Relaxed structures from a DFT study of an adlayer of OH on Pt(111)

They can include metastable forms and reference structures, such as a clean host or a free molecule. Learned potentials proposed many of the starting structures, and made any amorphous part.

A slab (H6O6Pt76), relaxed in rev-vdW-DF2 with the first 38 atoms held:
88
Lattice="12.1874 0 0 -6.0937 10.5546 0 0 0 22.5" pbc="T T F"
Pt 0 0 6
Pt 4.811 0.555 6
Pt 9.622 1.111 6
Pt 2.245 1.667 6
Pt 7.056 2.222 6
Pt -0.321 2.777 6
Pt 4.49 3.333 6
Pt 9.301 3.889 6
Pt 1.924 4.444 6
Pt 6.735 5 6
Pt -0.641 5.555 6
Pt 4.169 6.111 6
Pt -3.207 6.666 6
Pt 1.604 7.222 6
Pt 6.414 7.777 6
Pt -0.962 8.333 6
Pt 3.849 8.888 6
Pt -3.528 9.444 6
Pt 1.283 9.999 6
Pt 3.207 0.37 8.283
Pt 8.018 0.926 8.283
Pt 0.641 1.481 8.283
Pt 5.452 2.037 8.283
Pt 10.263 2.592 8.283
Pt 2.886 3.148 8.283
Pt 7.697 3.703 8.283
Pt 0.321 4.259 8.283
Pt 5.132 4.814 8.283
Pt -2.245 5.37 8.283
Pt 2.566 5.925 8.283
Pt 7.377 6.481 8.283
Pt 0 7.036 8.283
Pt 4.811 7.592 8.283
Pt -2.566 8.147 8.283
Pt 2.245 8.703 8.283
Pt -5.132 9.258 8.283
Pt -0.321 9.814 8.283
Pt 4.49 10.369 8.283
Pt 3.87 1.826 10.541
Pt 8.678 2.383 10.548
Pt 1.282 2.941 10.503
Pt 6.112 3.502 10.517
Pt -1.283 4.063 10.516
Pt 3.531 4.611 10.517
Pt 0.958 5.716 10.516
Pt 5.787 6.275 10.514
Pt 3.223 7.39 10.507
Pt 0.652 8.502 10.52
Pt 5.458 9.072 10.549
Pt 1.605 0.157 10.563
Pt 6.414 0.716 10.576
Pt 11.216 1.259 10.575
Pt 8.367 5.202 10.56
Pt -1.592 6.876 10.639
Pt -4.146 7.953 10.573
Pt -1.919 9.617 10.599
Pt 2.857 10.188 10.638
Pt 2.226 1.696 12.786
Pt 7.064 2.222 12.802
Pt -0.297 2.755 12.791
Pt 4.505 3.361 12.816
Pt 9.325 3.837 12.805
Pt 1.956 4.392 12.828
Pt 6.751 4.95 12.819
Pt -0.588 5.443 12.839
Pt 4.201 6.053 12.827
Pt 1.685 7.089 12.775
Pt 6.414 7.688 12.788
Pt 3.893 8.768 12.819
Pt 4.748 0.654 12.851
Pt 9.608 1.049 12.942
Pt -3.174 6.574 12.946
Pt -0.86 8.181 12.879
Pt -3.492 9.392 12.858
Pt 1.366 9.892 12.885
Pt 6.103 10.491 12.866
O 0.223 9.092 14.414
H -0.385 9.895 14.772
O -6.057 10.529 14.843
O 4.794 0.441 14.86
O 9.751 1.226 14.887
O -3.302 6.75 14.943
O -3.539 9.449 14.875
H 10.604 0.786 15.139
H -3.402 8.497 15.144
H -5.184 10.125 15.107
H -2.159 10.531 15.079
H -2.629 6.165 15.341

A slab (H9O9Pt76), relaxed in rev-vdW-DF2 with the first 38 atoms held:
94
Lattice="12.1874 0 0 -6.0937 10.5546 0 0 0 22.5" pbc="T T F"
Pt 0 0 6
Pt 4.811 0.555 6
Pt 9.622 1.111 6
Pt 2.245 1.667 6
Pt 7.056 2.222 6
Pt -0.321 2.777 6
Pt 4.49 3.333 6
Pt 9.301 3.889 6
Pt 1.924 4.444 6
Pt 6.735 5 6
Pt -0.641 5.555 6
Pt 4.169 6.111 6
Pt -3.207 6.666 6
Pt 1.604 7.222 6
Pt 6.414 7.777 6
Pt -0.962 8.333 6
Pt 3.849 8.888 6
Pt -3.528 9.444 6
Pt 1.283 9.999 6
Pt 3.207 0.37 8.283
Pt 8.018 0.926 8.283
Pt 0.641 1.481 8.283
Pt 5.452 2.037 8.283
Pt 10.263 2.592 8.283
Pt 2.886 3.148 8.283
Pt 7.697 3.703 8.283
Pt 0.321 4.259 8.283
Pt 5.132 4.814 8.283
Pt -2.245 5.37 8.283
Pt 2.566 5.925 8.283
Pt 7.377 6.481 8.283
Pt 0 7.036 8.283
Pt 4.811 7.592 8.283
Pt -2.566 8.147 8.283
Pt 2.245 8.703 8.283
Pt -5.132 9.258 8.283
Pt -0.321 9.814 8.283
Pt 4.49 10.369 8.283
Pt 3.874 1.836 10.528
Pt 1.271 2.955 10.534
Pt 6.1 3.519 10.506
Pt 0.973 5.725 10.504
Pt 5.802 6.287 10.498
Pt 3.256 7.405 10.485
Pt 0.656 8.517 10.499
Pt 5.481 9.091 10.54
Pt 1.617 0.162 10.568
Pt 6.411 0.728 10.56
Pt 11.217 1.276 10.573
Pt 8.68 2.413 10.566
Pt -1.286 4.068 10.59
Pt 3.499 4.611 10.572
Pt 8.377 5.191 10.563
Pt -4.117 7.948 10.565
Pt -1.915 9.613 10.592
Pt 2.862 10.201 10.609
Pt -1.558 6.843 10.692
Pt 1.756 7.212 12.706
Pt 2.282 1.721 12.757
Pt 7.053 2.232 12.777
Pt -0.301 2.672 12.792
Pt 4.551 3.381 12.827
Pt 6.762 4.986 12.799
Pt 4.276 6.112 12.826
Pt 6.456 7.72 12.788
Pt 3.942 8.812 12.814
Pt 4.772 0.666 12.851
Pt 9.601 1.027 12.914
Pt 9.329 3.87 12.87
Pt 2.071 4.501 12.884
Pt -0.518 5.556 12.883
Pt -3.152 6.642 12.927
Pt -0.836 8.273 12.878
Pt -3.464 9.414 12.879
Pt 1.375 9.937 12.865
Pt 6.141 10.47 12.882
O 0.763 5.01 14.44
O 0.259 9.14 14.421
O -0.192 2.739 14.794
O 9.242 3.905 14.838
H 0.426 4.099 14.812
H -0.347 9.94 14.787
O 0.129 0.086 14.881
O 4.813 0.475 14.868
O 9.575 1.119 14.894
O -3.268 6.687 14.903
O -3.514 9.448 14.905
H 0.149 1.843 15.071
H 9.5 2.991 15.132
H -5.139 10.142 15.137
H -2.128 10.551 15.092
H 10.387 0.648 15.195
H -3.126 5.757 15.212
H -3.396 8.505 15.188

A slab (H9O9Pt76), relaxed in rev-vdW-DF2 with the first 38 atoms held:
94
Lattice="12.1874 0 0 -6.0937 10.5546 0 0 0 22.5" pbc="T T F"
Pt 0 0 6
Pt 4.811 0.555 6
Pt 9.622 1.111 6
Pt 2.245 1.667 6
Pt 7.056 2.222 6
Pt -0.321 2.777 6
Pt 4.49 3.333 6
Pt 9.301 3.889 6
Pt 1.924 4.444 6
Pt 6.735 5 6
Pt -0.641 5.555 6
Pt 4.169 6.111 6
Pt -3.207 6.666 6
Pt 1.604 7.222 6
Pt 6.414 7.777 6
Pt -0.962 8.333 6
Pt 3.849 8.888 6
Pt -3.528 9.444 6
Pt 1.283 9.999 6
Pt 3.207 0.37 8.283
Pt 8.018 0.926 8.283
Pt 0.641 1.481 8.283
Pt 5.452 2.037 8.283
Pt 10.263 2.592 8.283
Pt 2.886 3.148 8.283
Pt 7.697 3.703 8.283
Pt 0.321 4.259 8.283
Pt 5.132 4.814 8.283
Pt -2.245 5.37 8.283
Pt 2.566 5.925 8.283
Pt 7.377 6.481 8.283
Pt 0 7.036 8.283
Pt 4.811 7.592 8.283
Pt -2.566 8.147 8.283
Pt 2.245 8.703 8.283
Pt -5.132 9.258 8.283
Pt -0.321 9.814 8.283
Pt 4.49 10.369 8.283
Pt 6.456 0.714 10.512
Pt 3.852 1.828 10.485
Pt 1.243 2.966 10.523
Pt 6.052 3.518 10.524
Pt 3.499 4.648 10.491
Pt 5.791 6.324 10.509
Pt -4.11 8.008 10.527
Pt 2.94 10.15 10.53
Pt 1.616 0.223 10.606
Pt 11.182 1.299 10.629
Pt 8.627 2.414 10.556
Pt -1.297 4.061 10.552
Pt 8.305 5.193 10.562
Pt 0.955 5.723 10.563
Pt -1.631 6.849 10.585
Pt 3.256 7.384 10.628
Pt 0.686 8.518 10.57
Pt 5.511 9.075 10.617
Pt -1.886 9.666 10.634
Pt 4.468 3.329 12.678
Pt 2.234 1.654 12.777
Pt 7.085 2.279 12.771
Pt 9.3 3.936 12.822
Pt 6.774 5.017 12.779
Pt 6.547 7.902 12.796
Pt 1.395 9.828 12.829
Pt 0.015 0.057 12.913
Pt 4.985 0.479 12.862
Pt 9.597 1.097 12.883
Pt -0.397 2.834 12.897
Pt 1.858 4.512 12.87
Pt -0.656 5.572 12.859
Pt 4.219 6.138 12.854
Pt -3.122 6.719 12.919
Pt 1.613 7.154 12.864
Pt -0.859 8.273 12.88
Pt 3.954 8.815 12.913
Pt -3.358 9.537 12.916
O 2.868 3.153 14.009
O 5.96 1.514 14.442
O 5.462 5.41 14.435
O 8.387 0.278 14.468
O 7.651 7.166 14.477
H 6.667 0.931 14.826
H 5.919 6.174 14.861
H -4.141 8.006 14.898
O 3.944 8.999 14.939
H 2.933 10.097 14.864
O 0.056 0.129 14.966
O -3.612 9.503 14.977
O -0.215 2.65 15.072
H 4.786 9.483 15.149
H -0.06 1.616 15.166
H -5.126 10.342 15.186
H 0.626 3.088 15.311
H -2.756 9.724 15.387

A slab (H9O9Pt76), relaxed in rev-vdW-DF2 with the first 38 atoms held:
94
Lattice="12.1874 0 0 -6.0937 10.5546 0 0 0 22.5" pbc="T T F"
Pt 0 0 6
Pt 4.811 0.555 6
Pt 9.622 1.111 6
Pt 2.245 1.667 6
Pt 7.056 2.222 6
Pt -0.321 2.777 6
Pt 4.49 3.333 6
Pt 9.301 3.889 6
Pt 1.924 4.444 6
Pt 6.735 5 6
Pt -0.641 5.555 6
Pt 4.169 6.111 6
Pt -3.207 6.666 6
Pt 1.604 7.222 6
Pt 6.414 7.777 6
Pt -0.962 8.333 6
Pt 3.849 8.888 6
Pt -3.528 9.444 6
Pt 1.283 9.999 6
Pt 3.207 0.37 8.283
Pt 8.018 0.926 8.283
Pt 0.641 1.481 8.283
Pt 5.452 2.037 8.283
Pt 10.263 2.592 8.283
Pt 2.886 3.148 8.283
Pt 7.697 3.703 8.283
Pt 0.321 4.259 8.283
Pt 5.132 4.814 8.283
Pt -2.245 5.37 8.283
Pt 2.566 5.925 8.283
Pt 7.377 6.481 8.283
Pt 0 7.036 8.283
Pt 4.811 7.592 8.283
Pt -2.566 8.147 8.283
Pt 2.245 8.703 8.283
Pt -5.132 9.258 8.283
Pt -0.321 9.814 8.283
Pt 4.49 10.369 8.283
Pt 1.613 0.168 10.537
Pt 6.413 0.729 10.55
Pt 11.197 1.293 10.541
Pt 3.865 1.845 10.537
Pt 1.307 2.956 10.5
Pt 6.114 3.507 10.506
Pt 8.407 5.202 10.539
Pt 0.994 5.701 10.495
Pt 5.795 6.3 10.504
Pt 3.246 7.395 10.537
Pt 0.662 8.49 10.507
Pt 8.634 2.401 10.634
Pt -1.287 4.062 10.553
Pt -1.585 6.89 10.629
Pt -4.197 7.964 10.621
Pt 5.437 9.077 10.555
Pt -1.936 9.604 10.562
Pt 2.859 10.19 10.597
Pt 3.596 4.624 10.655
Pt 6.851 4.997 12.69
Pt 1.715 7.078 12.749
Pt 0.028 0.013 12.778
Pt 4.728 0.515 12.762
Pt 2.243 1.671 12.8
Pt -0.225 2.757 12.798
Pt -0.514 5.474 12.812
Pt 3.812 8.933 12.845
Pt 1.306 9.967 12.811
Pt 9.672 1.128 12.919
Pt 7.117 2.265 12.862
Pt 4.538 3.342 12.902
Pt 9.416 3.879 12.912
Pt 1.975 4.383 12.864
Pt 4.262 6.031 12.903
Pt -3.087 6.648 12.93
Pt 6.477 7.731 12.852
Pt -0.818 8.196 12.873
Pt -3.547 9.41 12.909
O 5.369 6.916 14.447
O 0.305 9.085 14.426
O 5.815 2.777 14.458
O 4.808 0.429 14.817
H 5.417 1.926 14.841
H 4.788 7.667 14.833
H -0.312 9.844 14.786
O 9.785 1.177 14.898
O 9.338 3.948 14.891
O -3.202 6.686 14.901
O 3.814 8.91 14.908
O -3.465 9.49 14.907
H -2.152 10.539 15.084
H 9.896 0.235 15.179
H 9.497 3.027 15.213
H -3.075 5.753 15.209
H -3.365 8.549 15.2
H 2.917 8.634 15.183

A slab (H9O9Pt76), relaxed in rev-vdW-DF2 with the first 38 atoms held:
94
Lattice="12.1874 0 0 -6.0937 10.5546 0 0 0 22.5" pbc="T T F"
Pt 0 0 6
Pt 4.811 0.555 6
Pt 9.622 1.111 6
Pt 2.245 1.667 6
Pt 7.056 2.222 6
Pt -0.321 2.777 6
Pt 4.49 3.333 6
Pt 9.301 3.889 6
Pt 1.924 4.444 6
Pt 6.735 5 6
Pt -0.641 5.555 6
Pt 4.169 6.111 6
Pt -3.207 6.666 6
Pt 1.604 7.222 6
Pt 6.414 7.777 6
Pt -0.962 8.333 6
Pt 3.849 8.888 6
Pt -3.528 9.444 6
Pt 1.283 9.999 6
Pt 3.207 0.37 8.283
Pt 8.018 0.926 8.283
Pt 0.641 1.481 8.283
Pt 5.452 2.037 8.283
Pt 10.263 2.592 8.283
Pt 2.886 3.148 8.283
Pt 7.697 3.703 8.283
Pt 0.321 4.259 8.283
Pt 5.132 4.814 8.283
Pt -2.245 5.37 8.283
Pt 2.566 5.925 8.283
Pt 7.377 6.481 8.283
Pt 0 7.036 8.283
Pt 4.811 7.592 8.283
Pt -2.566 8.147 8.283
Pt 2.245 8.703 8.283
Pt -5.132 9.258 8.283
Pt -0.321 9.814 8.283
Pt 4.49 10.369 8.283
Pt 6.424 0.738 10.489
Pt 11.237 1.289 10.503
Pt 3.825 1.855 10.526
Pt 8.656 2.414 10.491
Pt 6.088 3.527 10.488
Pt 3.499 4.635 10.53
Pt 8.353 5.201 10.537
Pt 5.773 6.33 10.534
Pt -1.921 9.618 10.504
Pt 2.891 10.153 10.543
Pt 1.625 0.155 10.613
Pt 1.283 2.954 10.583
Pt -1.249 4.049 10.622
Pt 0.951 5.736 10.606
Pt -1.609 6.822 10.598
Pt 3.184 7.426 10.559
Pt -4.167 7.961 10.582
Pt 0.598 8.482 10.619
Pt 5.466 9.1 10.616
Pt 4.883 0.64 12.752
Pt 9.518 1.133 12.754
Pt 7.04 2.248 12.818
Pt 4.541 3.369 12.791
Pt 9.216 3.85 12.82
Pt 6.689 4.961 12.789
Pt 4.169 6.094 12.76
Pt -3.501 9.526 12.843
Pt 1.259 10.07 12.809
Pt 2.374 1.717 12.852
Pt -0.438 2.75 12.865
Pt 1.933 4.449 12.867
Pt -0.688 5.521 12.918
Pt -3.296 6.551 12.853
Pt 1.566 7.243 12.903
Pt 6.373 7.776 12.867
Pt -0.947 8.423 12.859
Pt 3.774 8.915 12.906
Pt 6.017 10.552 12.852
O -0.215 1.36 14.413
O -2.232 8.938 14.399
H 0.768 1.489 14.781
O 6.359 7.723 14.844
H -2.649 8.03 14.775
O 2.217 1.719 14.862
O 1.949 4.395 14.884
O -0.615 5.566 14.895
O -3.311 6.756 14.858
O 1.703 7.184 14.914
O 3.872 8.818 14.889
H 2.314 2.672 15.129
H 0.111 4.93 15.12
H 7.94 6.979 15.112
H 5.462 8.073 15.117
H 2.213 5.309 15.155
H 0.781 6.988 15.21
H 3.053 8.327 15.167

A slab (H12O12Pt76), relaxed in rev-vdW-DF2 with the first 38 atoms held:
100
Lattice="12.1874 0 0 -6.0937 10.5546 0 0 0 22.5" pbc="T T F"
Pt 0 0 6
Pt 4.811 0.555 6
Pt 9.622 1.111 6
Pt 2.245 1.667 6
Pt 7.056 2.222 6
Pt -0.321 2.777 6
Pt 4.49 3.333 6
Pt 9.301 3.889 6
Pt 1.924 4.444 6
Pt 6.735 5 6
Pt -0.641 5.555 6
Pt 4.169 6.111 6
Pt -3.207 6.666 6
Pt 1.604 7.222 6
Pt 6.414 7.777 6
Pt -0.962 8.333 6
Pt 3.849 8.888 6
Pt -3.528 9.444 6
Pt 1.283 9.999 6
Pt 3.207 0.37 8.283
Pt 8.018 0.926 8.283
Pt 0.641 1.481 8.283
Pt 5.452 2.037 8.283
Pt 10.263 2.592 8.283
Pt 2.886 3.148 8.283
Pt 7.697 3.703 8.283
Pt 0.321 4.259 8.283
Pt 5.132 4.814 8.283
Pt -2.245 5.37 8.283
Pt 2.566 5.925 8.283
Pt 7.377 6.481 8.283
Pt 0 7.036 8.283
Pt 4.811 7.592 8.283
Pt -2.566 8.147 8.283
Pt 2.245 8.703 8.283
Pt -5.132 9.258 8.283
Pt -0.321 9.814 8.283
Pt 4.49 10.369 8.283
Pt 6.409 0.739 10.537
Pt 3.862 1.851 10.517
Pt 1.289 2.966 10.538
Pt 6.093 3.523 10.497
Pt 8.409 5.205 10.532
Pt 0.997 5.706 10.492
Pt 5.796 6.302 10.492
Pt 3.269 7.402 10.506
Pt 0.652 8.508 10.484
Pt -1.937 9.598 10.549
Pt 1.603 0.17 10.558
Pt 11.203 1.292 10.573
Pt 8.632 2.414 10.611
Pt -1.279 4.062 10.58
Pt -4.175 7.955 10.612
Pt 5.458 9.101 10.586
Pt 2.864 10.197 10.582
Pt 3.553 4.616 10.718
Pt -1.555 6.85 10.683
Pt 6.859 5.002 12.688
Pt 1.733 7.189 12.669
Pt 4.757 0.542 12.759
Pt 2.296 1.703 12.754
Pt 7.087 2.272 12.835
Pt -0.268 2.687 12.795
Pt 6.529 7.708 12.848
Pt 3.832 8.921 12.836
Pt 1.308 9.982 12.799
Pt 9.614 1.098 12.894
Pt 4.557 3.383 12.927
Pt 9.385 3.878 12.887
Pt -0.501 5.538 12.876
Pt 4.307 6.091 12.908
Pt -3.079 6.64 12.948
Pt -0.819 8.248 12.876
Pt -3.469 9.394 12.884
Pt -6.033 10.483 12.868
Pt 2.065 4.497 12.952
O 0.315 9.11 14.433
O 5.83 2.8 14.467
O 0.749 5.002 14.484
O 5.413 6.933 14.465
O 0.191 0.085 14.85
O 4.82 0.461 14.822
O -0.215 2.716 14.795
H 0.405 4.096 14.848
H 4.822 7.685 14.84
H -0.289 9.873 14.798
O 9.53 1.117 14.862
H 5.43 1.951 14.852
O 9.289 3.958 14.857
O -3.189 6.697 14.919
O 3.786 8.867 14.889
O -3.459 9.471 14.915
H 3.963 0.018 15.093
H 0.044 1.787 15.069
H -5.055 10.171 15.094
H 9.857 0.227 15.151
H 9.637 3.094 15.185
H -3.065 5.761 15.224
H -3.34 8.531 15.208
H 2.892 8.567 15.153

A slab (H12O12Pt76), relaxed in rev-vdW-DF2 with the first 38 atoms held:
100
Lattice="12.1874 0 0 -6.0937 10.5546 0 0 0 22.5" pbc="T T F"
Pt 0 0 6
Pt 4.811 0.555 6
Pt 9.622 1.111 6
Pt 2.245 1.667 6
Pt 7.056 2.222 6
Pt -0.321 2.777 6
Pt 4.49 3.333 6
Pt 9.301 3.889 6
Pt 1.924 4.444 6
Pt 6.735 5 6
Pt -0.641 5.555 6
Pt 4.169 6.111 6
Pt -3.207 6.666 6
Pt 1.604 7.222 6
Pt 6.414 7.777 6
Pt -0.962 8.333 6
Pt 3.849 8.888 6
Pt -3.528 9.444 6
Pt 1.283 9.999 6
Pt 3.207 0.37 8.283
Pt 8.018 0.926 8.283
Pt 0.641 1.481 8.283
Pt 5.452 2.037 8.283
Pt 10.263 2.592 8.283
Pt 2.886 3.148 8.283
Pt 7.697 3.703 8.283
Pt 0.321 4.259 8.283
Pt 5.132 4.814 8.283
Pt -2.245 5.37 8.283
Pt 2.566 5.925 8.283
Pt 7.377 6.481 8.283
Pt 0 7.036 8.283
Pt 4.811 7.592 8.283
Pt -2.566 8.147 8.283
Pt 2.245 8.703 8.283
Pt -5.132 9.258 8.283
Pt -0.321 9.814 8.283
Pt 4.49 10.369 8.283
Pt 8.682 2.376 10.515
Pt 1.247 2.93 10.502
Pt 6.157 3.514 10.499
Pt 3.541 4.601 10.499
Pt 5.806 6.311 10.475
Pt 3.202 7.374 10.494
Pt 0.659 8.451 10.532
Pt 5.478 9.094 10.529
Pt 1.638 0.21 10.613
Pt 6.434 0.732 10.601
Pt 11.21 1.267 10.585
Pt 3.897 1.882 10.589
Pt -1.341 4.064 10.632
Pt 8.349 5.237 10.599
Pt 0.961 5.659 10.614
Pt -1.58 6.863 10.627
Pt -4.124 7.995 10.562
Pt -1.902 9.635 10.578
Pt 2.846 10.143 10.591
Pt 4.228 6.082 12.709
Pt 4.743 0.6 12.849
Pt 2.188 1.62 12.82
Pt 7.16 1.986 12.813
Pt 4.694 3.304 12.78
Pt 1.968 4.344 12.797
Pt 6.801 5.053 12.783
Pt 6.44 7.742 12.792
Pt 3.927 8.738 12.789
Pt 9.667 0.887 12.859
Pt -0.379 2.699 12.852
Pt 9.278 3.781 12.863
Pt -0.639 5.462 12.931
Pt -3.172 6.631 12.937
Pt 1.691 7.047 12.852
Pt -0.896 8.242 12.85
Pt -3.507 9.4 12.895
Pt 1.37 9.784 12.877
Pt 6.111 10.441 12.909
O 2.328 3.024 14.383
O 5.67 4.275 14.412
O 0.172 9.087 14.43
O 8.103 2.993 14.456
H 1.372 2.951 14.796
H 6.324 3.661 14.832
O 1.869 6.836 14.801
H -0.393 9.901 14.778
O -0.009 0.026 14.919
O 4.77 0.491 14.86
O 9.506 0.889 14.857
H 8.681 2.276 14.885
O -0.131 2.752 14.883
O -0.65 5.508 14.944
O -3.119 6.763 14.919
O -3.554 9.444 14.912
H 3.914 0.035 15.1
H -0.162 1.79 15.146
H 0.995 6.468 15.099
H 10.317 0.462 15.219
H -0.579 4.561 15.221
H -2.271 6.303 15.171
H -3.365 8.493 15.163
H -5.266 10.124 15.203

A slab (H12O12Pt76), relaxed in rev-vdW-DF2 with the first 38 atoms held:
100
Lattice="12.1874 0 0 -6.0937 10.5546 0 0 0 22.5" pbc="T T F"
Pt 0 0 6
Pt 4.811 0.555 6
Pt 9.622 1.111 6
Pt 2.245 1.667 6
Pt 7.056 2.222 6
Pt -0.321 2.777 6
Pt 4.49 3.333 6
Pt 9.301 3.889 6
Pt 1.924 4.444 6
Pt 6.735 5 6
Pt -0.641 5.555 6
Pt 4.169 6.111 6
Pt -3.207 6.666 6
Pt 1.604 7.222 6
Pt 6.414 7.777 6
Pt -0.962 8.333 6
Pt 3.849 8.888 6
Pt -3.528 9.444 6
Pt 1.283 9.999 6
Pt 3.207 0.37 8.283
Pt 8.018 0.926 8.283
Pt 0.641 1.481 8.283
Pt 5.452 2.037 8.283
Pt 10.263 2.592 8.283
Pt 2.886 3.148 8.283
Pt 7.697 3.703 8.283
Pt 0.321 4.259 8.283
Pt 5.132 4.814 8.283
Pt -2.245 5.37 8.283
Pt 2.566 5.925 8.283
Pt 7.377 6.481 8.283
Pt 0 7.036 8.283
Pt 4.811 7.592 8.283
Pt -2.566 8.147 8.283
Pt 2.245 8.703 8.283
Pt -5.132 9.258 8.283
Pt -0.321 9.814 8.283
Pt 4.49 10.369 8.283
Pt 3.856 1.825 10.518
Pt 8.678 2.384 10.521
Pt 1.266 2.936 10.504
Pt 6.132 3.493 10.478
Pt 8.406 5.22 10.534
Pt 5.796 6.302 10.477
Pt 3.202 7.365 10.504
Pt 0.659 8.46 10.531
Pt 5.487 9.089 10.525
Pt 1.624 0.194 10.623
Pt 6.421 0.749 10.62
Pt 11.216 1.268 10.58
Pt -1.308 4.056 10.637
Pt 3.56 4.646 10.553
Pt 0.967 5.668 10.625
Pt -1.571 6.87 10.634
Pt -4.172 7.968 10.626
Pt -1.919 9.609 10.581
Pt 2.836 10.164 10.562
Pt 4.63 3.296 12.724
Pt 6.807 4.946 12.681
Pt 3.891 8.779 12.696
Pt 4.756 0.608 12.837
Pt 9.649 0.919 12.846
Pt 2.208 1.611 12.821
Pt 1.966 4.343 12.822
Pt 4.268 5.978 12.827
Pt 6.479 7.67 12.848
Pt 7.117 2.098 12.868
Pt -0.352 2.688 12.855
Pt 9.321 3.777 12.853
Pt -0.605 5.461 12.949
Pt -3.148 6.581 12.931
Pt 1.713 7.062 12.854
Pt -0.882 8.238 12.858
Pt -3.49 9.377 12.909
Pt 1.34 9.846 12.859
Pt 6.117 10.423 12.898
O 2.34 3.013 14.392
O 0.182 9.117 14.424
O 8.136 3.079 14.453
O 5.322 6.838 14.481
O 9.494 0.916 14.846
H 1.382 2.924 14.809
O 1.928 6.923 14.81
H -0.402 9.921 14.776
O 4.751 0.493 14.851
H 8.686 2.34 14.879
O -0.104 2.716 14.889
O -3.113 6.712 14.912
H 4.742 7.507 14.909
O -3.55 9.414 14.922
O 6.061 10.521 14.911
O -0.612 5.508 14.961
H 3.902 0.023 15.088
H -0.148 1.753 15.145
H 1.07 6.551 15.136
H 10.308 0.492 15.203
H -0.541 4.562 15.238
H -2.265 6.259 15.175
H -3.358 8.464 15.17
H -5.279 10.087 15.196

A slab (H12O12Pt76), relaxed in rev-vdW-DF2 with the first 38 atoms held:
100
Lattice="12.1874 0 0 -6.0937 10.5546 0 0 0 22.5" pbc="T T F"
Pt 0 0 6
Pt 4.811 0.555 6
Pt 9.622 1.111 6
Pt 2.245 1.667 6
Pt 7.056 2.222 6
Pt -0.321 2.777 6
Pt 4.49 3.333 6
Pt 9.301 3.889 6
Pt 1.924 4.444 6
Pt 6.735 5 6
Pt -0.641 5.555 6
Pt 4.169 6.111 6
Pt -3.207 6.666 6
Pt 1.604 7.222 6
Pt 6.414 7.777 6
Pt -0.962 8.333 6
Pt 3.849 8.888 6
Pt -3.528 9.444 6
Pt 1.283 9.999 6
Pt 3.207 0.37 8.283
Pt 8.018 0.926 8.283
Pt 0.641 1.481 8.283
Pt 5.452 2.037 8.283
Pt 10.263 2.592 8.283
Pt 2.886 3.148 8.283
Pt 7.697 3.703 8.283
Pt 0.321 4.259 8.283
Pt 5.132 4.814 8.283
Pt -2.245 5.37 8.283
Pt 2.566 5.925 8.283
Pt 7.377 6.481 8.283
Pt 0 7.036 8.283
Pt 4.811 7.592 8.283
Pt -2.566 8.147 8.283
Pt 2.245 8.703 8.283
Pt -5.132 9.258 8.283
Pt -0.321 9.814 8.283
Pt 4.49 10.369 8.283
Pt 6.417 0.736 10.541
Pt 3.864 1.846 10.518
Pt 6.11 3.51 10.495
Pt 8.412 5.199 10.531
Pt 1.001 5.691 10.509
Pt 5.789 6.291 10.491
Pt 3.249 7.39 10.518
Pt 0.656 8.497 10.489
Pt -1.944 9.614 10.548
Pt 1.591 0.166 10.553
Pt 11.209 1.29 10.599
Pt 8.643 2.407 10.635
Pt 1.29 2.959 10.553
Pt -1.274 4.045 10.557
Pt -1.586 6.892 10.6
Pt -4.201 7.958 10.609
Pt 5.441 9.094 10.588
Pt 2.862 10.19 10.584
Pt 3.565 4.607 10.684
Pt 6.855 4.983 12.688
Pt 1.689 7.111 12.716
Pt 4.758 0.516 12.757
Pt 2.29 1.654 12.759
Pt -0.54 5.503 12.775
Pt 6.502 7.687 12.844
Pt 3.798 8.878 12.831
Pt 1.295 9.958 12.799
Pt 9.632 1.079 12.907
Pt 7.106 2.257 12.857
Pt -0.236 2.746 12.855
Pt 4.564 3.353 12.889
Pt 9.386 3.857 12.896
Pt 4.277 6.051 12.882
Pt -3.09 6.636 12.901
Pt -0.833 8.21 12.854
Pt -3.49 9.384 12.878
Pt 6.129 10.483 12.865
Pt 2.022 4.417 12.965
O 5.389 6.888 14.446
O 0.304 9.071 14.423
O 5.82 2.784 14.456
O 0.147 0.047 14.844
O 4.821 0.438 14.817
H 5.421 1.937 14.847
H 4.797 7.632 14.833
H -0.298 9.831 14.793
O 9.569 1.025 14.859
O -0.233 2.743 14.865
O 9.477 4.023 14.865
O 1.774 4.529 14.905
O -3.163 6.69 14.874
O 3.753 8.809 14.884
O -3.477 9.455 14.905
H 3.958 0.009 15.09
H 9.817 0.095 15.11
H -0.118 1.778 15.101
H -1.94 3.454 15.136
H 1.081 3.837 15.115
H -5.088 10.156 15.092
H -2.957 5.757 15.161
H -3.344 8.514 15.19
H 2.866 8.496 15.155
